Relaxed structures from a DFT study of these cases:
- an inhibitor layer of pinacolborane (bound by HBpin → BC6H12O2* + ½ H2) on bare W(110)
- a full inhibitor layer of pinacolborane (bound by HBpin → BC6H12O2* + ½ H2) on bare W(110)

They can include metastable forms and reference structures, such as a clean host or a free molecule. Learned potentials proposed many of the starting structures, and made any amorphous part.

A slab (B3C18H36O6W84), relaxed in r2SCAN+rVV10 with the first 42 atoms held:
147
Lattice="12.9382 0 0 -5.9863 11.47 0 0 0 25" pbc="T T F"
W 3.862 0.273 6
W 11.586 0.819 6
W 6.373 1.365 6
W 1.159 1.912 6
W 8.883 2.458 6
W 3.669 3.004 6
W -1.545 3.55 6
W 6.179 4.096 6
W 0.965 4.643 6
W 8.69 5.189 6
W 3.476 5.735 6
W -1.738 6.281 6
W 5.986 6.827 6
W 0.772 7.374 6
W 8.497 7.92 6
W 3.283 8.466 6
W -1.931 9.012 6
W 5.793 9.558 6
W 0.579 10.104 6
W -4.635 10.651 6
W 3.09 11.197 6
W 0 0 8.235
W 7.724 0.546 8.235
W 2.51 1.092 8.235
W 10.235 1.639 8.235
W 5.021 2.185 8.235
W -0.193 2.731 8.235
W 7.531 3.277 8.235
W 2.317 3.823 8.235
W 10.042 4.37 8.235
W 4.828 4.916 8.235
W -0.386 5.462 8.235
W 7.338 6.008 8.235
W 2.124 6.554 8.235
W -3.09 7.101 8.235
W 4.635 7.647 8.235
W -0.579 8.193 8.235
W 7.145 8.739 8.235
W 1.931 9.285 8.235
W -3.283 9.832 8.235
W 4.441 10.378 8.235
W -0.772 10.924 8.235
W 3.852 0.268 10.451
W 11.578 0.811 10.476
W 6.382 1.373 10.475
W 1.169 1.907 10.461
W 8.885 2.457 10.496
W 3.673 3.019 10.47
W -1.537 3.535 10.451
W 6.189 4.101 10.483
W 0.963 4.642 10.468
W 8.694 5.173 10.48
W 3.466 5.736 10.463
W -1.741 6.282 10.483
W 5.988 6.824 10.457
W 0.78 7.378 10.474
W 8.495 7.93 10.473
W 3.287 8.48 10.45
W -1.926 9.006 10.488
W 5.79 9.558 10.497
W 0.579 10.095 10.488
W -4.636 10.637 10.451
W 3.095 11.193 10.501
W 0.018 0.055 12.616
W 2.488 1.124 12.594
W 4.994 2.188 12.602
W -0.189 2.793 12.603
W -0.348 5.46 12.604
W 7.324 6.052 12.594
W 2.12 6.565 12.624
W -3.073 7.055 12.65
W 4.614 7.615 12.601
W -0.8 10.993 12.615
W 7.756 0.526 12.679
W 10.268 1.651 12.666
W 7.513 3.217 12.742
W 2.317 3.828 12.65
W 10.032 4.372 12.708
W 4.832 4.865 12.72
W -0.587 8.143 12.742
W 7.155 8.771 12.703
W 1.886 9.302 12.666
W -3.273 9.786 12.692
W 4.489 10.418 12.764
B 6.47 4.764 14.371
B 5.297 8.699 14.43
B -1.675 9.663 14.365
C 11.529 0.25 14.471
H 4.702 7.514 14.48
H 12.619 0.562 14.572
H 5.19 4.835 14.631
C 9.693 5.592 14.622
H -2.954 9.718 14.612
C 1.522 10.498 14.603
H 7.838 0.122 14.679
H 11.042 1.23 14.726
H -2.955 6.698 14.66
O 7.239 5.943 14.792
O -0.918 10.833 14.816
O 7.185 3.622 14.929
O -0.946 8.512 14.897
O 4.399 9.704 14.967
O 6.572 8.836 15.066
H 2.362 10.042 15.135
H -2.396 5.199 15.198
H 1.659 7.912 15.257
H 9.728 2.974 15.395
H -4.791 10.968 15.385
C 8.445 5.543 15.527
C 0.299 10.426 15.526
C 5.224 10.725 15.598
C 8.026 4.132 16.028
C -0.075 8.983 15.989
C 6.424 9.865 16.108
H 9.561 0.43 16.226
H 6.619 0.939 16.239
H 8.796 7.532 16.225
C 1.082 8.033 16.178
C 9.164 3.189 16.306
C -5.217 10.608 16.322
H 0.714 7.051 16.48
H 8.771 2.257 16.712
C 8.618 6.545 16.657
C 0.453 11.421 16.669
C 4.409 11.377 16.69
H -4.486 9.946 16.792
H 9.837 3.629 17.046
H 1.747 8.413 16.959
H -5.382 11.46 16.987
H 6.262 4.888 17.061
H -1.824 9.653 17.093
H 11 0.64 17.23
C 7.08 4.184 17.225
H 5.101 8.56 17.24
C -0.979 8.972 17.216
H 5.543 0.008 17.285
H 9.479 6.27 17.27
H 7.735 6.597 17.29
H 1.305 11.153 17.298
H 6.653 3.191 17.369
H -1.366 7.962 17.351
C 6.039 9.104 17.373
H 4.012 10.648 17.395
H 6.826 8.389 17.598
H 7.613 4.467 18.133
H -0.428 9.257 18.113
H 5.941 9.782 18.222
